Relaxed structures: amorphous As11Te59Se30

A learned potential made each cell by melting and quenching, and DFT then relaxed it at 0 K.

A cell of the glass, with its volume free (As10Se29Te57), relaxed in r2SCAN+rVV10:
96
Lattice="14.7308 0 0 0 14.7308 0 0 0 14.7308" pbc="T T T"
Te 10.141 12.008 0.324
Te 1.435 1.1 0.426
Te 6.826 7.944 0.437
Te 3.593 13.985 0.573
Te 12.358 5.721 0.835
Se 9.312 1.103 0.925
As 0.532 10.334 0.988
Te 10.275 9.433 1.437
Te 4.573 10.293 1.463
Te 5.69 0.723 1.625
Se 7.273 11.72 1.733
Te 3.384 4.928 1.779
Te 14.726 6.602 1.893
Se 2.312 8.972 1.935
Se 7.394 4.501 2.069
Te 12.843 14.724 2.26
Se 0.623 12.254 2.431
Te 10.837 1.765 2.845
Te 1.868 2.486 2.842
Te 10.844 6.523 3.141
As 6.122 13.194 3.136
Te 11.62 12.608 3.65
As 5.87 3.667 3.736
Te 12.401 8.803 3.809
As 4.473 7.158 3.923
Se 7.986 8.39 4.344
Te 14.098 11.457 4.581
Se 7.909 13.734 4.633
Te 0.933 0.291 4.658
Se 7.91 2.804 4.732
Se 13.212 4.061 4.711
Se 3.151 13.747 4.702
Te 5.683 9.388 4.879
Te 2.394 10.14 4.981
Se 5.729 5.587 5.241
Te 2.16 7.249 5.247
Se 2.126 4.294 5.337
Se 4.603 0.775 5.385
Se 13.686 7.76 5.889
As 12.455 5.629 6.306
As 0.199 3.242 6.397
Te 11.741 14.507 6.45
Te 9.258 7.708 6.495
As 6.519 14.44 6.482
Se 9.865 11.286 6.666
Se 7.425 1.941 6.86
Te 3.925 3.96 7.544
Te 12.407 11.462 7.487
Te 2.958 10.845 7.648
Se 14.139 4.977 7.948
Te 7.868 5.65 7.921
Te 0.506 13.302 8.051
Te 9.441 13.581 8.133
Te 8.04 9.918 8.331
Te 13.396 0.712 8.5
Se 4.666 7.417 8.47
As 2.429 8.433 8.461
Te 12.529 8.827 8.465
Te 2.154 2.133 8.653
Te 10.864 2.766 8.842
Te 5.907 3.359 9.594
Te 7.167 12.293 9.688
Se 5.862 8.876 9.831
Te 9.18 1.073 10.229
Te 8.253 6.562 10.505
Te 0.872 3.546 10.717
Te 10.99 6.314 10.696
Te 0.532 12.424 10.671
Se 2.25 9.192 10.778
Te 11.176 9.858 10.796
Se 4.264 13.539 10.76
Se 11.814 3.845 10.974
As 1.864 6.926 11.428
Se 14.133 7.079 11.478
Te 4.869 4.933 11.639
Te 2.042 14.441 11.736
Te 5.896 0.551 11.791
Te 13.332 1.074 12.016
Te 11.07 14.114 11.954
Te 8.516 12.004 12.197
Te 2.905 3.223 12.621
Te 13.253 9.84 12.658
Se 7.685 2.962 12.871
Se 13.835 5.165 12.92
Se 6.526 9.232 13.026
Te 4.078 10.418 13.422
Te 10.642 7.993 13.733
Te 10.074 2.776 13.827
Se 2.356 7.34 13.755
Te 6.775 13.58 13.845
Te 12.694 12.382 13.865
Se 1.64 11.619 14.013
Se 8.595 6.394 14.056
Te 13.189 2.416 14.459
Te 5.963 4.051 14.606
As 1.407 5.315 14.722

A cell of the glass, with its volume free (As12Se30Te59), relaxed in r2SCAN+rVV10:
101
Lattice="14.9625 0 0 0 14.9625 0 0 0 14.9625" pbc="T T T"
Se 4.553 6.121 0.065
Se 2.357 1.729 0.177
Te 8.76 2.286 0.302
Te 0.792 13.388 0.338
Te 4.31 8.631 0.438
Se 12.154 4.423 0.579
As 0.521 3.164 0.69
Te 11.754 12.442 0.986
Te 8.081 6.509 1.103
As 5.896 0.437 1.192
Te 10.337 10.108 1.51
Te 8.397 14.356 1.56
Se 14.171 1.428 1.728
As 12.788 6.46 1.705
Te 14.246 11.698 1.95
As 12.041 2.517 2.163
Te 1.234 7.788 2.172
Se 4.623 13.574 2.216
As 6.306 11.798 2.258
Te 3.22 2.513 2.586
Te 6.974 4.333 2.673
Se 7.194 8.634 2.779
Se 10.986 6.838 3.249
Te 14.753 5.599 3.327
Te 4.483 10.079 3.338
Te 9.737 4.077 3.993
Se 1.973 0.85 4.124
Te 5.242 6.131 4.051
Te 2.252 11.677 4.212
Se 12.447 3.54 4.266
Te 10.617 12.07 4.479
Se 2.725 7.703 4.575
Te 12.412 8.635 4.575
Se 9.169 1.633 4.703
Te 12.013 14.531 4.663
Te 8.688 9.244 4.781
Te 5.26 14.933 4.889
Te 7.586 13.484 5.025
Te 3.794 4.064 5.293
Te 0.223 2.172 5.448
Te 14.198 13.447 5.942
Te 13.791 6.707 6.058
As 6.567 9.709 6.338
As 6.118 3.298 6.356
Te 2.833 12.34 6.831
Te 1.692 8.359 6.936
Te 7.683 6.351 7.045
Te 13.393 10.659 6.962
Se 5.762 1.116 7.191
Te 10.607 11.453 7.158
Te 9.397 1.687 7.299
Te 7.283 12.046 7.361
Te 2.242 2.043 7.503
Te 10.352 5.801 7.499
Te 12.12 1.955 7.702
Se 3.469 10.08 7.828
Te 3.651 6.429 8.059
Se 7.398 8.557 8.321
Te 12.79 8.181 8.53
Te 13.043 14.183 8.549
Te 5.846 4.396 8.831
Te 1.748 3.896 9.546
Te 13.735 4.493 9.465
Se 4.187 2.65 9.841
Se 14.332 12.101 9.792
Te 0.224 8.449 9.909
Se 14.746 0.677 10.042
Te 10.211 5.397 10.246
Te 8.671 14.3 10.204
Se 6.272 0.016 10.579
Se 9.095 2.144 10.573
Se 10.681 10.54 10.61
Se 2.711 13.37 10.665
Se 8.566 7.074 11.042
Te 8.353 11.388 11.101
Te 3.354 6.763 11.171
Se 4.811 10.765 11.152
As 0.326 13.674 11.328
Te 14.688 6.146 11.498
Te 11.365 2.241 11.738
As 2.51 11.235 11.747
Se 11.996 13.734 11.906
Te 1.508 2.041 11.964
Te 5.333 8.471 12.13
Te 6.766 4.872 12.249
As 11.547 11.505 12.715
As 6.878 1.1 12.816
Se 13.758 10.54 12.783
Se 5.388 2.936 13.24
Te 14.316 3.231 13.199
Se 11.726 7.493 13.606
Se 2.719 5.649 13.722
Te 10.854 0.444 13.769
Te 9.031 4.726 13.914
Se 5.301 14.635 13.991
Te 9.558 8.783 14.125
Te 8.525 13 14.075
Te 2.88 11.906 14.339
Se 0.26 7.711 14.528
As 13.278 9.104 14.684
Te 6.547 10.948 14.691

A cell of the glass, with its volume free (As10Se29Te57), relaxed in r2SCAN+rVV10:
96
Lattice="14.8846 0 0 0 14.8846 0 0 0 14.8846" pbc="T T T"
Te 10.41 10.094 0.227
Se 14.422 13.233 0.338
Te 6.265 14.67 0.381
Te 7.168 3.806 0.512
Te 12.613 5.4 0.541
Te 14.439 7.554 0.523
Te 2.218 9.688 0.517
Te 8.157 12.362 0.578
As 0.203 0.676 0.677
Se 6.158 10.74 1.389
Se 11.136 2.225 1.76
Te 7.774 7.895 1.774
Te 12.508 13.195 2.126
Te 8.771 5.364 2.305
Te 4.949 14.005 2.71
Te 12.031 7.825 2.846
Te 8.253 1.658 2.935
Se 0.633 0.754 3.035
Te 3.147 8.914 3.143
Te 4.884 5.307 3.394
As 1.283 13.307 3.371
Te 9.226 13.396 3.41
Te 10.506 10.925 3.702
Te 12.438 1.898 3.821
As 6.309 11.063 3.754
Se 14.452 3.675 3.975
Se 14.164 12.306 4.132
Te 5.728 1.384 4.207
Se 3.916 11.008 4.292
Se 14.165 7.628 4.384
Te 6.615 8.484 4.531
Se 2.706 5.231 4.584
Se 10.383 6.926 4.631
Te 6.795 4.524 5.352
Se 10.579 14.626 5.372
As 9.178 1.691 5.469
Se 10.987 3.277 5.523
Te 13.657 5.474 5.566
Se 2.308 13.687 5.573
Te 9.242 9.097 5.676
Te 2.334 7.456 6.032
Se 6.832 13.739 6.132
Te 0.748 0.597 6.426
Te 12.189 10.093 6.519
Te 7.999 11.554 7.263
Se 13.566 14.131 7.287
Te 3.736 2.197 7.457
Te 1.196 10.032 7.5
Te 1.326 3.771 7.589
Te 5.36 4.388 7.714
Te 4.914 10.435 7.783
Te 10.746 12.077 7.9
Te 6.502 0.081 8.335
Se 9.321 4.728 8.343
As 11.423 5.984 8.277
Se 1.98 6.079 8.274
Te 13.659 8.873 8.694
Te 9.292 0.236 8.795
Te 5.317 7.978 8.88
Te 8.127 7.905 9.13
Se 3.514 13.322 9.088
Te 12.783 0.689 9.194
Se 12.795 4.6 9.744
Se 11.087 7.839 9.747
Te 1.361 11.62 9.936
As 5.389 11.973 9.942
As 9.815 3.433 10.389
Te 13.329 11.37 10.353
Te 8.32 10.246 10.664
Te 1.404 14.316 10.785
Se 7.531 2.719 10.963
Te 4.056 4.258 10.99
Se 1.519 4.416 11.07
Te 9.335 13.919 11.223
Se 0.007 7.571 11.35
Te 13.487 14.134 11.506
Se 4.261 10.601 11.574
As 12.279 5.796 11.776
Te 4.174 1.619 11.875
Se 9.888 5.127 12.06
Se 3.033 7.329 12.658
Te 6.7 9.299 12.676
Te 8.64 1.309 12.782
Te 13.899 9.101 13.112
As 1.943 2.249 13.19
Te 13.389 3.849 13.247
As 1.268 5.703 13.185
Se 11.338 11.729 13.347
Te 4.901 12.674 13.273
Te 6.699 5.624 13.401
Te 8.964 7.95 13.876
Se 2.519 4.055 14.617
Te 4.699 7.216 14.598
Te 10.742 13.941 14.577
Te 2.573 12.344 14.777
Se 2.502 0.55 14.865

A cell of the glass, with its volume free (As12Se31Te61), relaxed in r2SCAN+rVV10:
104
Lattice="15.2664 0 0 0 15.2664 0 0 0 15.2664" pbc="T T T"
Te 7.317 3.958 0.087
Te 4.252 11.857 0.241
Te 5.858 1.73 0.82
Te 7.096 9.837 0.756
Se 10.922 8.718 0.854
As 6.094 7.407 1.095
Se 1.063 14.268 1.119
Se 3.724 7.904 1.298
Te 11.382 4.856 1.374
Te 14.358 10.303 1.748
Te 5.825 13.497 1.848
Te 1.688 5.305 1.854
Te 12.674 7.274 2.117
Se 0.07 3.426 2.305
Te 8.635 0.293 2.793
Te 2.187 0.693 2.811
Te 8.65 6.053 2.838
Te 11.291 15.038 2.816
Se 1.118 9.245 2.933
Te 4.064 4.395 2.984
Te 11.235 12.214 3.273
As 2.429 11.291 3.381
Se 6.396 7.195 3.466
Se 8.791 11.747 3.535
Se 14.249 13.931 3.568
Te 11.504 3.562 3.883
Te 4.127 14.276 3.915
Se 4.407 9.995 4.043
Te 14.024 4.743 4.342
As 14.514 11.861 4.747
Te 10.213 7.473 4.79
Te 3.037 3.095 5.117
Te 1.406 6.518 5.111
Se 7.429 3.091 5.337
Te 8.184 0.597 5.501
Te 14.568 0.563 5.465
Te 14.399 8.422 5.48
Se 1.529 11.736 5.582
Te 8.814 12.491 6.071
Te 8.175 8.555 6.205
Te 6.112 12.905 6.425
Te 4.792 10.467 6.511
Se 13.195 6.439 6.603
Se 10.872 2.195 6.709
Te 12.196 15.239 6.746
Se 13.711 12.333 6.986
Te 5.661 2.849 7.131
Te 2.508 14.589 7.162
Te 7.055 6.217 7.289
Te 12.67 10.016 7.282
Te 0.691 5.835 7.711
Te 15.094 2.436 8.036
Se 2.536 1.674 8.119
Te 12.385 3.729 8.174
Se 3.116 5.18 8.453
Te 4.122 7.479 8.912
Se 10.911 7.383 9.06
Te 0.553 9.739 9.142
Se 7.258 2.331 9.226
Te 9.15 14.266 9.231
Se 10.016 10.628 9.35
Te 3.267 13.117 9.359
As 9.893 5.25 9.558
Te 6.453 15.198 9.665
Se 11.897 13.343 9.846
As 12.299 0.453 9.871
Se 14.688 0.618 9.867
Te 7.374 6.153 10.026
Se 6.55 11.556 10.124
Te 0.778 12.268 10.174
Se 14.225 5.598 10.451
Te 2.255 8.289 10.794
As 9.838 8.7 10.778
As 8.768 12.161 10.825
As 1.776 3.114 11.078
Se 4.177 3.17 11.166
As 12.851 3.746 11.356
Se 10.749 4.865 11.811
Se 1.769 1.05 12.298
Te 9.114 1.397 12.34
Se 11.734 9.036 12.328
Te 11.976 14.822 12.376
As 15.009 6.432 12.546
Te 7.161 3.487 12.612
Te 5.516 11.804 12.554
As 4.141 1.318 12.822
Te 4.256 5.957 12.821
Te 7.25 14.215 12.919
Te 14.218 12.517 13.021
Te 1.697 4.761 13.308
Te 7.471 9.362 13.298
Te 0.853 10.403 13.407
Se 8.775 7.06 13.646
Te 13.835 4.319 13.793
Te 3.501 8.346 14.032
Te 10.365 11.348 13.973
As 11.102 7.415 14.087
Se 12.592 1.448 14.181
Te 2.603 13.829 14.416
Te 10.211 2.259 14.77
Te 14.564 8.645 14.794
Se 3.685 2.394 14.932
Se 12.615 12.208 15.008
Te 8.668 13.281 15.143

A cell of the glass, with its volume free (As10Se29Te57), relaxed in r2SCAN+rVV10:
96
Lattice="14.8578 0 0 0 14.8578 0 0 0 14.8578" pbc="T T T"
As 2.859 3.788 0.285
Te 5.389 13.628 0.273
Te 0.791 8.726 0.607
Se 4.25 10.017 0.573
As 6.942 11.457 0.702
Te 9.32 12.618 0.653
Se 2.14 1.579 0.832
Te 7.579 2.665 0.96
Te 10.3 2.532 1.218
Te 12.971 6.11 1.388
Te 4.622 6.584 1.601
Te 14.594 2.213 1.823
Te 9.102 7.081 1.939
Te 12.753 14.101 2.038
Se 4.306 4.103 2.198
As 6.895 0.878 2.808
As 13.843 10.781 2.984
Se 3.459 12.299 3.005
Te 8.741 13.908 3.043
Te 9.868 9.455 3.142
Te 0.297 5.095 3.315
Se 12.062 12.23 3.632
Te 0.326 0.254 3.774
Te 12.46 8.608 3.899
Se 2.374 10.395 3.861
Te 12.339 1.527 4.1
Se 6.86 6.897 4.289
Te 6.287 10.231 4.275
Te 9.959 3.314 4.41
Se 0.478 7.458 4.604
As 5.274 12.666 4.593
Se 7.876 1.844 4.841
Se 0.427 11.238 4.87
Se 1.557 2.094 5.242
Te 12.038 5.666 5.746
Se 3.19 5.939 5.741
Te 14.246 3.593 5.761
Se 4.817 0.889 5.879
Te 5.477 4.685 5.944
Te 8.792 6.961 5.871
Te 2.75 14.335 6.404
Se 10.275 12.768 6.517
Se 7.191 10.271 6.634
Se 4.144 12.152 6.649
As 3.661 8.133 6.651
As 9.647 10.462 6.732
As 14.698 7.11 6.963
Te 12.764 9.023 7.286
Te 8.177 4.823 7.551
Te 10.039 1.224 7.709
Te 5.133 2.557 7.815
Se 1.571 8.646 7.794
Se 7.056 13.53 7.991
Te 11.071 4.841 8.184
Se 13.754 12.8 8.345
As 9.41 13.706 8.545
Te 13.848 2.613 8.57
Te 1.721 2.489 8.671
Te 5.138 7.492 8.772
Te 10.085 7.828 9.015
Te 1.184 11.985 9.014
Se 9.356 10.345 9.13
Te 5.342 10.083 9.638
Se 6.405 0.087 9.736
Te 2.37 4.909 9.797
Se 13.304 9.589 9.8
Te 2.706 14.166 9.875
Te 14.6 5.838 10.297
Te 10.403 1.833 10.384
Se 8.228 7.319 10.809
Se 13.929 0.243 10.964
Te 7.989 3.044 11.026
Te 12.237 7.678 11.118
Te 13.27 12.565 11.075
Te 1.527 8.042 11.161
Se 6.702 13.271 11.479
Te 3.443 10.554 11.66
Te 9.169 5.35 12.128
Te 10.728 13.055 12.182
Te 4.996 5.239 12.432
Te 2.625 14.216 12.618
Se 12.32 3.701 12.775
Te 0.305 0.865 13.098
Te 10.3 10.496 13.105
As 4.989 9.162 13.345
Se 7.105 10.5 13.345
Te 7.017 0.122 13.41
Se 4.357 2.977 13.412
Te 11.432 1.486 13.73
Te 2.261 7.147 13.65
Se 14.051 12.174 14.013
Te 14.23 4.625 14.219
Te 12.886 9.88 14.252
Te 6.62 6.267 14.518
Te 10.793 7.279 14.538
Te 1.831 11.163 14.655

A cell of the glass, with its volume free (As12Se31Te61), relaxed in r2SCAN+rVV10:
104
Lattice="15.336 0 0 0 15.336 0 0 0 15.336" pbc="T T T"
Te 1.587 3.079 0.119
Te 13.743 12.781 0.159
Te 3.03 5.46 0.309
Te 11.423 8.802 0.262
Te 7.78 9.901 0.537
Te 9.453 12.281 0.624
Se 14.605 4.15 0.747
Te 5.603 7.676 0.72
Te 13.929 8.032 1.142
Te 7.412 13.91 1.473
Te 7.879 4.767 1.989
Se 11.221 1.106 2.085
Te 6.106 2.26 2.138
Te 0.746 11.689 2.288
Te 1.666 8.95 2.403
Te 13.613 0.715 2.934
Te 2.322 5.857 2.947
Te 9.712 6.976 2.945
Te 11.662 4.879 3.069
Te 14.445 3.35 3.211
Te 7.528 9.975 3.321
Te 4.668 9.542 3.374
Te 13.557 6.89 3.681
Se 10.774 10.03 3.814
Te 10.337 12.592 3.88
Se 12.889 13.204 3.911
Se 3.742 14.683 3.972
Te 9.611 0.467 4.084
Te 7.007 12.815 4.104
Te 14.179 10.851 4.173
Te 4.749 5.907 4.267
Te 5.01 3.183 4.617
Se 0.586 8.643 4.685
Se 5.9 15.294 4.761
Te 8.383 7.04 5.449
Te 3.985 11.348 5.432
As 11.233 1.722 5.713
Se 0.426 14.87 5.743
As 2.674 0.34 5.906
Te 9.919 4.074 5.857
Te 9.56 9.525 6.318
Te 0.594 5.283 6.364
Se 10.125 12.696 6.545
Se 0.483 12.686 6.677
Se 12.101 6.713 6.962
Te 12.898 9.202 6.952
As 12.482 12.597 7.027
Te 14.741 2.929 7.052
Se 7.881 3.734 7.456
Te 3.399 9.849 7.647
Se 3.585 14.181 7.58
Se 10.794 0.582 7.78
Te 7.12 0.685 7.789
Se 12.889 14.886 7.883
Te 0.173 9.444 7.984
Se 6.145 7.269 8.056
Te 6.899 13.195 8.061
Te 4.426 4.05 8.254
Te 2.357 5.826 8.422
Se 12.879 3.691 8.734
As 1.716 13.158 8.725
As 13.404 6.03 8.914
Te 6.001 9.72 8.871
As 8.342 6.804 9.018
Se 9.008 9.082 9.089
Te 11.872 11.353 9.337
Se 3.541 1.992 9.531
Se 0.87 15.249 9.504
Te 8.716 3.464 9.889
As 8.269 0.874 10.157
Te 8.142 12.396 10.343
Te 14.943 10.776 10.466
Se 10.58 13.238 10.526
Se 11.66 6.21 10.623
Se 0.151 5.419 11.212
Se 2.079 10.434 11.298
Te 0.053 2.84 11.381
Se 7.682 6.48 11.355
As 1.66 8.066 11.393
Te 14.492 14.726 11.42
Se 3.977 7.187 11.494
As 4.997 9.365 11.507
Te 6.168 0.803 11.738
Te 2.763 2.601 11.9
As 12.722 7.637 12.264
Te 7.442 8.842 12.387
Te 12.227 3.124 12.698
Te 6.157 12.112 12.909
As 1.126 13.657 12.867
Te 9.387 3.455 13.289
As 14.497 6.13 13.3
Se 0.743 7.963 13.64
Te 7.735 14.823 13.591
Se 15.266 11.726 13.708
Se 10.911 7.077 13.775
Te 12.173 14.39 13.762
Se 3.909 9.214 14.65
Te 4.099 14.967 14.721
Te 13.052 1.567 14.768
Te 7.566 5.781 14.838
Se 8.835 1.622 14.878
Te 4.69 2.32 15.066
Te 4.533 11.574 15.131
Te 1.366 14.826 15.224
